Relaxed structures from a DFT study of the (013) twin boundary in monoclinic HfO2

They can include metastable forms and reference structures, such as a clean host or a free molecule. Learned potentials proposed many of the starting structures, and made any amorphous part.

One form of the boundary (72 Hf and 144 O atoms), relaxed in r2SCAN:
216
Lattice="5.1134 0 0 0.8713 16.399 0 -0.1573 0.3383 30.2792" pbc="T T T"
O 2.321 1.297 0.275
O 5.1 7.075 0.396
O 0.454 4.23 0.598
Hf 3.895 5.461 0.63
O 3.227 9.41 0.596
Hf 4.298 13.258 0.592
O 4.68 0.663 1.008
Hf 2.089 15.837 0.976
Hf 1.659 8.047 1.109
O 2.735 11.883 1.175
O 2.805 3.596 1.316
O 0.872 14.22 1.27
O 2.353 6.202 1.86
Hf 3.451 1.752 2.212
O 5.064 11.966 2.154
O 3.208 14.321 2.24
O 5.549 9.156 2.336
Hf 3.876 10.329 2.409
Hf 1.223 4.314 2.582
O 4.694 5.549 2.594
O 1.888 0.401 2.746
Hf 1.638 12.941 2.787
O 5.073 2.764 3.013
O 2.77 8.489 2.999
O 4.221 0.445 3.712
O 2.275 11.066 3.682
O 2.343 2.788 3.837
Hf 3.478 6.647 3.78
O 5.527 14.078 3.976
Hf 3.866 15.286 4.019
O 1.893 5.399 4.224
Hf 1.232 9.191 4.326
Hf 0.793 1.395 4.469
O 4.582 10.312 4.473
O 5.141 7.597 4.578
O 2.763 13.342 4.669
O 2.236 15.885 5.157
O 4.204 5.316 5.274
O 2.439 7.734 5.49
Hf 3.128 3.644 5.629
Hf 3.334 11.552 5.553
O 4.605 2.168 5.827
Hf 0.867 6.193 5.889
Hf 1.21 14.156 5.897
O 5.082 12.464 6.067
O 4.613 15.366 6.135
O 1.851 10.089 6.164
O 1.968 1.696 6.301
O 1.31 4.207 6.309
O 2.329 12.569 7.206
Hf 3.402 16.416 7.43
O 4.765 7.233 7.503
Hf 3.088 8.208 7.478
Hf 0.756 11.225 7.508
Hf 0.546 2.797 7.587
O 3.781 3.818 7.559
O 2.033 6.463 7.559
O 4.094 10.248 7.597
O 1.858 15.202 7.62
O 1.877 1.647 8.814
O 1.27 4.27 8.848
O 5.068 12.639 8.829
O 1.819 10.443 9.069
O 4.447 15.58 9.054
Hf 0.83 6.316 9.199
O 4.545 2.264 9.345
Hf 0.985 14.404 9.316
Hf 3.114 3.752 9.484
O 2.361 7.94 9.513
Hf 3.388 11.675 9.574
O 4.153 5.447 9.833
O 2.015 15.958 10.215
O 2.602 13.417 10.307
O 5.067 7.785 10.436
Hf 0.728 1.528 10.684
O 4.59 10.56 10.69
Hf 1.204 9.348 10.772
O 1.832 5.611 10.897
O 5.307 14.1 11.177
Hf 3.749 15.473 11.151
O 2.283 2.946 11.279
Hf 3.448 6.816 11.309
O 4.136 0.59 11.482
O 2.272 11.208 11.518
O 5.001 2.942 12.105
O 2.719 8.637 12.083
Hf 1.55 13.057 12.33
O 1.83 0.587 12.455
Hf 1.161 4.481 12.522
O 4.648 5.759 12.525
O 5.47 9.242 12.746
Hf 3.819 10.476 12.762
Hf 3.389 1.931 12.943
O 3.088 14.436 12.857
O 5.033 12.067 13.066
O 2.297 6.372 13.279
O 2.726 3.776 13.799
O 0.766 14.386 13.827
Hf 1.576 8.2 14.012
O 2.667 12.05 13.994
O 4.627 0.868 14.154
Hf 1.992 15.981 14.16
O 0.365 4.367 14.495
Hf 3.832 5.631 14.498
O 3.138 9.555 14.53
Hf 4.223 13.413 14.563
O 5.052 7.221 14.793
O 2.261 1.483 14.903
O 3.566 15.254 15.376
O 0.775 9.517 15.486
Hf 1.604 3.324 15.716
O 2.69 7.183 15.749
Hf 1.996 11.107 15.781
O 5.463 12.37 15.784
Hf 3.836 0.757 16.119
O 1.201 15.87 16.125
O 3.161 4.688 16.285
Hf 4.251 8.537 16.267
O 5.061 2.352 16.452
O 3.101 12.962 16.481
O 3.531 10.366 17
O 0.795 4.67 17.213
Hf 2.438 14.807 17.336
O 2.739 2.301 17.422
Hf 2.009 6.262 17.517
O 0.358 7.496 17.533
O 1.18 10.978 17.754
Hf 4.667 12.257 17.757
O 3.998 16.151 17.824
Hf 4.277 3.681 17.949
O 3.108 8.1 18.197
O 0.826 13.796 18.174
O 3.556 5.53 18.761
O 1.691 16.147 18.797
Hf 2.38 9.921 18.971
O 3.544 13.792 19.001
Hf 2.079 1.264 19.128
O 0.52 2.638 19.102
O 3.996 11.127 19.382
Hf 4.623 7.39 19.507
O 1.238 6.177 19.59
Hf 5.099 15.21 19.595
O 0.76 8.952 19.843
O 3.226 3.32 19.972
O 3.812 0.779 20.064
O 1.674 11.29 20.446
Hf 2.439 5.063 20.706
O 3.466 8.797 20.766
Hf 2.713 12.986 20.795
O 1.282 14.473 20.934
Hf 4.842 2.334 20.963
Hf 4.998 10.422 21.08
O 1.38 1.158 21.226
O 4.009 6.294 21.211
O 4.558 12.467 21.432
O 0.759 4.099 21.45
O 3.95 15.09 21.465
O 3.97 1.536 22.659
O 1.733 6.489 22.682
O 3.795 10.275 22.72
O 2.046 12.92 22.72
Hf 5.282 13.941 22.693
Hf 2.425 0.321 22.849
Hf 5.072 5.512 22.771
Hf 2.739 8.53 22.801
O 1.063 9.505 22.776
O 3.498 4.168 23.073
O 4.518 12.531 23.97
O 3.86 15.041 23.979
O 1.214 1.372 24.144
O 3.977 6.648 24.115
O 0.746 4.274 24.212
Hf 4.617 2.581 24.382
Hf 4.96 10.544 24.39
O 1.222 14.569 24.453
Hf 2.494 5.185 24.727
Hf 2.7 13.094 24.65
O 3.388 9.004 24.789
O 1.624 11.421 25.005
O 3.591 0.852 25.122
O 3.064 3.395 25.61
O 0.686 9.141 25.701
O 1.246 6.426 25.806
Hf 5.034 15.343 25.811
Hf 4.596 7.546 25.953
O 3.934 11.338 26.055
Hf 1.962 1.451 26.26
O 0.3 2.659 26.303
O 3.484 13.949 26.442
Hf 2.35 10.09 26.499
O 3.553 5.672 26.597
O 1.606 16.293 26.567
O 3.058 8.248 27.28
O 0.755 13.973 27.266
Hf 4.189 3.796 27.492
O 3.94 16.337 27.533
O 1.134 11.189 27.685
Hf 4.605 12.424 27.698
Hf 1.952 6.409 27.871
O 0.279 7.581 27.943
O 2.62 2.416 28.039
O 0.763 4.771 28.125
Hf 2.376 14.985 28.067
O 3.475 10.535 28.419
O 4.955 2.517 29.009
O 3.022 13.141 28.963
O 3.092 4.854 29.104
Hf 4.169 8.69 29.171
Hf 3.738 0.901 29.303
O 1.148 16.074 29.271
Hf 1.932 11.277 29.649
Hf 1.529 3.479 29.687
O 2.6 7.328 29.683
O 5.373 12.507 29.681
O 0.727 9.662 29.883
O 3.507 15.44 30.004

One form of the boundary (72 Hf and 144 O atoms), relaxed in r2SCAN:
216
Lattice="5.1134 0 0 0.8713 16.399 0 0 0 30.2721" pbc="T T T"
O 2.331 1.31 0.247
O 5.116 7.065 0.368
O 0.447 4.218 0.614
Hf 3.9 5.468 0.63
O 3.222 9.4 0.61
Hf 4.302 13.245 0.59
O 4.693 0.682 0.994
Hf 2.075 15.817 0.975
Hf 1.657 8.042 1.12
O 2.738 11.88 1.171
O 2.803 3.606 1.322
O 0.86 14.213 1.292
O 2.364 6.204 1.86
O 5.089 11.93 2.121
Hf 3.454 1.762 2.194
O 3.181 14.286 2.271
O 5.549 9.112 2.37
Hf 3.887 10.316 2.416
Hf 1.229 4.317 2.592
O 4.714 5.576 2.597
O 1.896 0.409 2.702
Hf 1.638 12.898 2.806
O 5.071 2.772 3.016
O 2.788 8.478 3.033
O 4.214 0.433 3.672
O 2.319 11.057 3.67
O 2.35 2.774 3.843
Hf 3.503 6.644 3.81
O 5.445 14.01 3.955
Hf 3.832 15.306 3.988
O 1.91 5.403 4.229
Hf 0.791 1.384 4.45
Hf 1.26 9.178 4.352
O 4.637 10.357 4.482
O 5.148 7.598 4.653
O 2.725 13.3 4.789
O 2.146 15.843 5.015
O 4.229 5.276 5.276
Hf 3.163 3.607 5.635
O 2.454 7.716 5.554
Hf 3.414 11.537 5.615
O 4.611 2.122 5.808
Hf 1.11 14.226 5.826
Hf 0.898 6.153 5.915
O 1.922 10.132 6.107
O 4.563 15.411 6.099
O 5.203 12.449 6.198
O 1.959 1.571 6.312
O 1.331 4.135 6.296
Hf 0.583 2.705 7.568
O 3.82 3.721 7.568
O 2.082 6.348 7.568
O 4.809 7.075 7.568
Hf 3.163 8.092 7.568
O 4.246 10.033 7.568
Hf 0.854 11.093 7.568
O 2.601 12.277 7.568
O 1.917 15.065 7.568
Hf 3.431 16.346 7.568
O 1.959 1.571 8.824
O 1.331 4.135 8.84
O 5.203 12.449 8.938
O 1.922 10.132 9.029
O 4.563 15.411 9.037
Hf 0.898 6.153 9.221
O 4.611 2.122 9.328
Hf 1.11 14.226 9.31
Hf 3.163 3.607 9.501
Hf 3.414 11.537 9.521
O 2.454 7.716 9.582
O 4.229 5.276 9.86
O 2.146 15.843 10.121
O 2.725 13.3 10.347
O 5.148 7.598 10.483
Hf 0.791 1.384 10.686
O 4.637 10.357 10.654
Hf 1.26 9.178 10.784
O 1.91 5.403 10.907
Hf 3.832 15.306 11.148
O 5.445 14.01 11.181
O 2.35 2.774 11.293
Hf 3.503 6.644 11.326
O 4.214 0.433 11.464
O 2.319 11.057 11.466
O 5.071 2.772 12.12
O 2.788 8.478 12.103
Hf 1.638 12.898 12.33
O 1.896 0.409 12.434
Hf 1.229 4.317 12.544
O 4.714 5.576 12.539
Hf 3.887 10.316 12.72
O 5.549 9.112 12.766
Hf 3.454 1.762 12.942
O 3.181 14.286 12.865
O 5.089 11.93 13.016
O 2.364 6.204 13.276
O 2.803 3.606 13.814
O 0.86 14.213 13.844
Hf 1.657 8.042 14.016
O 2.738 11.88 13.965
O 4.693 0.682 14.142
Hf 2.075 15.817 14.161
O 0.447 4.218 14.522
Hf 3.9 5.468 14.506
O 3.222 9.4 14.526
Hf 4.302 13.245 14.546
O 5.116 7.065 14.768
O 2.331 1.31 14.889
O 3.653 15.089 15.383
O 0.868 9.334 15.504
Hf 1.682 3.154 15.726
O 2.763 6.999 15.746
O 5.538 12.181 15.75
Hf 2.084 10.931 15.766
Hf 3.91 0.582 16.111
O 1.292 15.717 16.131
O 3.246 4.519 16.307
Hf 4.328 8.357 16.256
O 5.125 2.186 16.428
O 3.181 12.794 16.458
O 3.621 10.195 16.996
O 0.895 4.47 17.257
Hf 2.531 14.638 17.33
O 2.804 2.113 17.407
O 0.436 7.287 17.506
Hf 2.098 6.083 17.552
O 1.271 10.823 17.733
Hf 4.756 12.082 17.728
O 4.088 15.99 17.838
Hf 4.347 3.501 17.942
O 3.197 7.921 18.169
O 0.914 13.627 18.152
O 3.665 5.342 18.806
O 1.771 15.966 18.808
Hf 2.481 9.755 18.947
O 3.635 13.625 18.979
Hf 2.153 1.093 19.124
O 0.54 2.389 19.091
O 4.074 10.996 19.366
Hf 4.725 7.221 19.488
O 1.348 6.042 19.618
Hf 5.194 15.015 19.586
O 0.837 8.801 19.789
O 3.26 3.099 19.925
O 3.839 0.556 20.151
O 1.756 11.123 20.412
O 3.531 8.683 20.69
Hf 2.571 4.862 20.751
Hf 2.822 12.792 20.771
O 1.374 14.277 20.944
Hf 4.875 2.173 20.962
Hf 5.087 10.246 21.052
O 1.422 0.988 21.235
O 4.062 6.267 21.243
O 0.782 3.95 21.334
O 4.654 12.264 21.432
O 4.026 14.828 21.448
Hf 2.554 0.053 22.704
O 4.068 1.334 22.704
O 3.384 4.122 22.704
Hf 5.131 5.306 22.704
O 1.739 6.366 22.704
Hf 2.822 8.307 22.704
O 1.176 9.324 22.704
O 3.902 10.051 22.704
O 2.165 12.678 22.704
Hf 5.402 13.694 22.704
O 4.654 12.264 23.976
O 4.026 14.828 23.96
O 0.782 3.95 24.074
O 1.422 0.988 24.173
O 4.062 6.267 24.165
Hf 4.875 2.173 24.446
Hf 5.087 10.246 24.357
O 1.374 14.277 24.464
Hf 2.822 12.792 24.637
Hf 2.571 4.862 24.657
O 3.531 8.683 24.718
O 1.756 11.123 24.996
O 3.839 0.556 25.257
O 3.26 3.099 25.483
O 0.837 8.801 25.619
O 1.348 6.042 25.79
Hf 5.194 15.015 25.822
Hf 4.725 7.221 25.92
O 4.074 10.996 26.043
Hf 2.153 1.093 26.284
O 0.54 2.389 26.317
O 3.635 13.625 26.429
Hf 2.481 9.755 26.462
O 3.665 5.342 26.602
O 1.771 15.966 26.6
O 3.197 7.921 27.239
O 0.914 13.627 27.256
Hf 4.347 3.501 27.466
O 4.088 15.99 27.57
O 1.271 10.823 27.675
Hf 4.756 12.082 27.68
Hf 2.098 6.083 27.856
O 0.436 7.287 27.902
O 2.804 2.113 28.001
Hf 2.531 14.638 28.078
O 0.895 4.47 28.152
O 3.621 10.195 28.412
O 5.125 2.186 28.98
O 3.181 12.794 28.95
O 3.246 4.519 29.101
Hf 4.328 8.357 29.152
Hf 3.91 0.582 29.297
O 1.292 15.717 29.278
Hf 2.084 10.931 29.642
Hf 1.682 3.154 29.682
O 2.763 6.999 29.662
O 5.538 12.181 29.658
O 0.868 9.334 29.904
O 3.653 15.089 30.025

One form of the boundary (78 Hf and 156 O atoms), relaxed in r2SCAN:
234
Lattice="5.1134 0 0 0.8713 16.399 0 0.1887 -0.1427 33.3008" pbc="T T T"
O 4.878 1.306 0.302
O 2.53 7.098 0.438
O 3.049 4.324 0.603
O 0.67 9.406 0.578
Hf 1.732 13.239 0.568
Hf 1.34 5.467 0.667
O 2.094 0.6 1.012
Hf 4.652 15.832 0.965
Hf 4.214 8.055 1.117
O 5.28 11.863 1.137
O 3.428 14.209 1.227
O 0.27 3.616 1.31
O 4.904 6.224 1.923
O 2.492 11.975 2.125
Hf 0.911 1.756 2.19
O 5.766 14.307 2.198
O 2.987 9.176 2.329
Hf 1.3 10.358 2.386
Hf 3.804 4.333 2.587
O 4.46 0.379 2.743
O 2.111 5.515 2.697
O 2.625 2.694 2.797
Hf 4.179 12.96 2.769
O 5.32 8.51 3.047
O 4.813 11.097 3.632
O 1.674 0.46 3.717
O 4.935 2.844 3.799
Hf 0.911 6.683 3.851
O 2.968 14.007 4.002
Hf 1.34 15.253 4.003
O 4.476 5.352 4.336
Hf 3.741 9.26 4.316
Hf 3.399 1.402 4.364
O 2.035 10.401 4.44
O 2.589 7.629 4.625
O 5.321 13.396 4.626
O 4.843 15.909 5.219
O 2.175 2.546 5.48
O 1.611 5.467 5.492
Hf 0.737 11.66 5.507
Hf 0.503 3.733 5.632
O 4.998 7.68 5.573
Hf 3.407 6.233 5.997
Hf 3.769 14.177 6.023
O 2.066 15.288 6
O 4.444 10.169 6.116
O 4.537 1.799 6.19
O 2.362 12.494 6.337
O 3.934 4.415 6.627
O 4.775 12.585 7.057
Hf 5.98 16.324 7.262
Hf 3.024 2.675 7.422
Hf 5.203 8.658 7.397
O 1.203 3.632 7.571
O 3.485 7.41 7.707
O 1.769 9.809 7.668
O 4.296 15.275 7.701
Hf 3.276 11.457 7.817
O 1.579 1.182 8.001
O 4.135 1.178 8.681
O 4.201 9.814 8.778
O 1.775 15.207 8.884
O 0.871 7.493 8.973
O 3.786 3.63 9.085
Hf 0.477 2.665 9.265
Hf 2.619 8.567 9.279
O 2.679 12.433 9.391
Hf 3.419 16.299 9.454
O 1.435 4.387 10.014
O 5.22 12.392 10.396
O 2.019 1.787 10.464
Hf 1.244 13.97 10.533
O 2.218 10.017 10.641
O 4.712 15.217 10.58
Hf 0.904 6.182 10.683
O 2.572 7.476 11.004
Hf 3.092 3.686 11.058
Hf 3.563 11.607 11.13
O 4.774 2.502 11.183
O 4.271 5.361 11.228
O 2.392 15.89 11.384
O 2.847 13.328 11.932
O 5.273 7.569 12.065
Hf 0.906 1.333 12.296
O 1.988 5.268 12.323
O 4.756 10.335 12.254
Hf 1.329 9.24 12.355
O 5.642 13.982 12.614
Hf 3.984 15.181 12.594
Hf 3.565 6.603 12.817
O 4.295 0.4 12.916
O 2.445 2.773 12.865
O 2.411 11.051 13.043
O 2.892 8.439 13.59
Hf 1.728 12.902 13.832
O 1.972 0.313 13.899
O 5.252 2.623 13.865
O 4.75 5.437 13.973
Hf 1.325 4.258 14.085
Hf 3.974 10.302 14.281
O 5.683 9.145 14.356
O 3.314 14.236 14.406
Hf 3.543 1.68 14.471
O 5.157 11.93 14.501
O 2.433 6.152 14.725
O 2.908 3.54 15.346
O 0.981 14.142 15.403
Hf 1.753 7.985 15.539
O 2.839 11.804 15.515
O 4.74 0.529 15.639
Hf 2.186 15.76 15.675
Hf 3.979 5.393 15.997
O 0.58 4.253 16.069
O 3.325 9.34 16.073
Hf 4.395 13.177 16.061
O 5.168 7.036 16.193
O 2.414 1.234 16.364
O 3.76 15.022 16.937
O 1.005 9.22 17.108
Hf 1.779 3.079 17.24
O 2.849 6.917 17.227
O 5.594 12.003 17.231
Hf 2.195 10.864 17.303
Hf 3.988 0.497 17.626
O 1.434 15.727 17.662
O 3.334 4.452 17.785
Hf 4.421 8.272 17.762
O 5.192 2.115 17.898
O 3.266 12.716 17.955
O 3.74 10.105 18.575
O 1.016 4.326 18.8
Hf 2.631 14.576 18.83
O 2.859 2.02 18.894
O 0.49 7.111 18.945
Hf 2.199 5.955 19.019
Hf 4.849 11.999 19.216
O 1.423 10.82 19.328
O 0.921 13.633 19.436
O 4.201 15.944 19.401
Hf 4.446 3.355 19.469
O 3.282 7.817 19.71
O 3.762 5.205 20.258
O 3.728 13.483 20.436
O 1.879 15.856 20.385
Hf 2.608 9.653 20.484
Hf 2.189 1.076 20.707
O 0.531 2.274 20.687
Hf 4.844 7.017 20.945
O 1.417 5.921 21.046
O 4.185 10.988 20.978
Hf 5.267 14.924 21.005
O 0.901 8.687 21.236
O 3.327 2.929 21.368
O 3.782 0.366 21.917
O 1.902 10.896 22.072
O 1.4 13.755 22.118
Hf 2.61 4.649 22.171
Hf 3.081 12.57 22.243
O 3.602 8.78 22.297
Hf 5.27 10.074 22.618
O 1.462 1.039 22.72
O 3.956 6.239 22.659
Hf 4.929 2.287 22.768
O 4.155 14.47 22.837
O 0.954 3.865 22.905
O 4.738 11.87 23.287
Hf 2.754 -0.043 23.847
O 3.494 3.823 23.91
Hf 3.555 7.689 24.022
Hf 5.696 13.592 24.035
O 2.387 12.627 24.216
O 5.303 8.763 24.327
O 4.398 1.049 24.417
O 1.972 6.442 24.523
O 2.038 15.078 24.619
O 4.594 15.075 25.3
Hf 2.898 4.799 25.483
O 1.877 0.981 25.6
O 4.405 6.447 25.632
O 2.688 8.846 25.594
O 4.97 12.624 25.73
Hf 0.97 7.598 25.904
Hf 3.149 13.581 25.879
Hf 0.194 -0.068 26.039
O 1.399 3.671 26.244
O 2.239 11.841 26.673
O 3.811 3.763 26.964
O 1.637 14.458 27.11
O 1.729 6.088 27.185
O 4.107 0.968 27.301
Hf 2.405 2.08 27.278
Hf 2.767 10.023 27.304
O 1.176 8.577 27.728
Hf 5.671 12.523 27.669
Hf 5.437 4.597 27.794
O 4.562 10.79 27.809
O 3.998 13.71 27.821
O 1.33 0.348 28.082
O 0.853 2.861 28.675
O 3.584 8.627 28.676
O 4.138 5.855 28.861
Hf 2.774 14.854 28.937
Hf 2.433 6.997 28.985
O 1.698 10.904 28.965
Hf 4.833 1.004 29.298
O 3.205 2.25 29.299
Hf 5.263 9.573 29.45
O 1.238 13.413 29.501
O 4.5 15.797 29.584
O 1.361 5.159 29.669
O 0.853 7.746 30.254
Hf 1.995 3.296 30.532
O 3.549 13.562 30.503
O 4.063 10.742 30.603
O 1.714 15.878 30.558
Hf 2.37 11.923 30.714
Hf 4.874 5.898 30.915
O 3.187 7.08 30.971
O 0.408 1.949 31.103
Hf 5.263 14.501 31.11
O 3.682 4.282 31.175
O 1.27 10.033 31.377
O 5.903 12.64 31.991
O 2.745 2.047 32.073
O 0.893 4.394 32.164
Hf 1.959 8.201 32.184
Hf 1.521 0.424 32.336
O 4.079 15.656 32.289
Hf 4.834 10.789 32.634
Hf 4.442 3.017 32.732
O 5.503 6.85 32.722
O 3.124 11.933 32.698
O 3.643 9.158 32.863
O 1.295 14.95 32.999

The cleaved cell (72 Hf and 144 O atoms), relaxed in r2SCAN:
216
Lattice="5.1134 0 0 0.8713 16.399 0 0 0 43.2721" pbc="T T F"
O 2.647 4.405 6.537
O 5.19 12.398 6.591
O 2.627 10.237 7.103
O 4.681 15.185 7.222
O 4.875 2.149 7.264
Hf 1.025 13.972 7.326
Hf 1.693 5.908 7.377
O 2.943 7.446 7.62
Hf 3.898 11.523 7.811
Hf 3.737 3.578 7.962
O 0.485 7.614 7.964
O 2.192 15.777 7.951
O 5.087 5.088 8.083
O 2.743 13.179 8.384
Hf 1.738 9.144 8.502
Hf 0.706 1.185 8.675
O 5.137 10.313 8.809
O 2.568 5.268 9.047
Hf 3.817 15.125 9.021
O 2.293 2.585 9.145
O 5.385 13.546 9.119
Hf 4.184 6.923 9.202
O 4.229 0.262 9.499
O 2.688 10.894 9.656
O 4.915 2.775 9.922
O 2.888 8.329 10.058
O 1.883 0.272 10.403
Hf 1.758 12.691 10.375
Hf 1.277 4.257 10.486
O 5.429 8.411 10.544
O 4.85 5.596 10.598
Hf 4.149 10.038 10.835
Hf 3.434 1.595 10.934
O 3.228 14.124 10.857
O 5.296 11.644 11.211
O 2.302 5.959 11.474
O 2.783 3.432 11.724
O 0.869 14.089 11.741
Hf 1.67 7.815 11.98
O 4.736 0.598 12.121
O 2.844 11.792 12.068
Hf 2.095 15.656 12.126
O 0.401 3.941 12.396
Hf 3.952 5.329 12.499
O 3.209 9.211 12.506
Hf 4.364 13.121 12.584
O 2.358 1.164 12.869
O 5.193 6.866 12.922
O 0.768 9.302 13.257
O 3.664 14.958 13.36
Hf 1.681 3.019 13.664
Hf 2.074 10.805 13.747
O 2.808 6.935 13.795
O 5.624 12.161 13.84
Hf 3.937 0.451 14.097
O 1.278 15.532 14.082
O 3.234 4.37 14.24
Hf 4.357 8.262 14.27
O 5.173 2.032 14.451
O 3.229 12.675 14.515
O 3.599 10.086 14.966
O 0.852 4.411 15.121
Hf 2.53 14.506 15.33
O 2.836 2.007 15.385
Hf 2.084 5.983 15.499
O 0.495 7.299 15.565
O 1.216 10.588 15.701
Hf 4.769 11.97 15.771
O 4.091 15.854 15.802
Hf 4.367 3.395 15.91
O 3.216 7.824 16.22
O 0.951 13.482 16.227
O 3.64 5.246 16.713
O 1.777 15.874 16.762
Hf 2.446 9.627 16.964
O 3.648 13.519 17.007
Hf 2.171 0.987 17.097
O 0.632 2.392 17.078
O 4.072 10.817 17.37
Hf 4.715 7.119 17.513
O 1.31 5.866 17.561
Hf 5.191 14.935 17.591
O 3.321 3.038 17.936
O 0.866 8.655 17.902
O 3.911 0.514 18.024
O 1.732 11.032 18.401
Hf 2.523 4.759 18.672
O 3.562 8.514 18.794
Hf 2.777 12.716 18.781
Hf 4.945 2.057 18.935
O 1.377 14.226 18.941
Hf 5.069 10.147 19.088
O 1.475 0.884 19.197
O 4.079 5.99 19.18
O 4.626 12.204 19.413
O 0.847 3.823 19.456
O 4.045 14.845 19.454
O 4.044 1.294 20.627
O 1.797 6.251 20.703
O 3.86 10.024 20.725
O 2.113 12.638 20.706
Hf 5.353 13.679 20.677
Hf 2.508 0.068 20.848
Hf 5.147 5.256 20.759
Hf 2.805 8.276 20.813
O 1.134 9.267 20.785
O 3.567 3.919 21.069
O 4.589 12.275 21.963
O 3.931 14.779 21.959
O 1.278 1.129 22.118
O 4.056 6.404 22.099
O 0.811 4.029 22.21
Hf 4.68 2.337 22.358
Hf 5.032 10.29 22.391
O 1.299 14.322 22.421
Hf 2.767 12.837 22.635
Hf 2.562 4.944 22.713
O 3.458 8.748 22.797
O 1.692 11.17 23.011
O 3.647 0.597 23.075
O 3.128 3.146 23.595
O 0.758 8.886 23.702
O 1.319 6.182 23.807
Hf 5.107 15.091 23.782
Hf 4.668 7.292 23.954
O 4.002 11.083 24.052
Hf 2.028 1.205 24.237
O 0.356 2.395 24.286
O 3.563 13.702 24.416
Hf 2.422 9.835 24.501
O 1.675 16.045 24.541
O 3.625 5.423 24.58
O 0.84 13.716 25.218
O 3.127 7.992 25.293
Hf 4.256 3.546 25.474
O 4.012 16.087 25.504
O 1.199 10.925 25.68
Hf 4.682 12.183 25.676
Hf 2.024 6.157 25.867
O 2.685 2.167 26.021
O 5.46 7.326 25.952
Hf 2.45 14.732 26.038
O 0.843 4.511 26.089
O 3.546 10.281 26.426
O 3.105 12.896 26.927
O 5.017 2.278 27.006
O 3.17 4.62 27.084
Hf 4.237 8.436 27.181
O 1.214 15.805 27.246
Hf 3.81 0.647 27.28
Hf 1.998 11.031 27.637
O 5.472 12.302 27.64
Hf 1.596 3.244 27.666
O 2.659 7.065 27.711
O 0.786 9.418 27.897
O 3.575 15.194 27.985
O 2.232 1.392 28.534
O 5.006 7.163 28.688
O 0.389 4.39 28.841
Hf 4.231 13.357 28.849
Hf 3.804 5.54 28.919
O 3.122 9.481 28.886
O 4.585 0.72 29.249
Hf 2.003 15.911 29.236
Hf 1.57 8.119 29.389
O 2.682 11.993 29.401
O 2.724 3.698 29.539
O 0.784 14.331 29.584
O 2.232 6.269 30.207
O 5.035 12.043 30.337
Hf 3.353 1.84 30.428
O 3.141 14.392 30.539
O 5.437 9.192 30.596
Hf 3.793 10.478 30.637
Hf 1.154 4.419 30.854
O 4.567 5.617 30.922
O 1.805 0.468 31.001
O 5.048 2.803 31.078
Hf 1.569 13.044 31.097
O 2.665 8.54 31.36
O 2.257 11.198 31.872
O 4.138 0.528 31.956
O 2.299 2.935 32.016
Hf 3.31 6.656 32.121
O 5.411 14.046 32.347
Hf 3.835 15.336 32.355
Hf 1.077 9.264 32.527
Hf 0.737 1.525 32.558
O 1.747 5.365 32.647
O 4.647 10.577 32.593
O 4.916 7.743 32.957
O 2.699 13.495 33.014
O 2.153 16.055 33.501
O 4.121 5.372 33.597
O 4.626 2.556 33.819
Hf 3.45 11.73 33.824
Hf 2.946 3.764 34
O 2.215 7.608 33.965
O 2.002 10.152 34.206
O 1.88 1.966 34.319
Hf 0.568 6.332 34.376
Hf 1.11 14.148 34.374
O 4.557 15.488 34.432
O 5.04 12.557 34.752
O 1.349 4.611 35.183
O 4.403 10.173 35.245
Hf 2.098 0.126 35.369
Hf 3.228 8.617 35.44
O 2.33 12.413 35.42
Hf 0.374 2.885 35.666
O 4.649 7.28 35.775
Hf 1.069 10.951 35.78
O 3.666 3.498 35.908
O 1.921 15.035 35.924
O 1.042 1.321 36.632
O 2.004 9.465 36.735
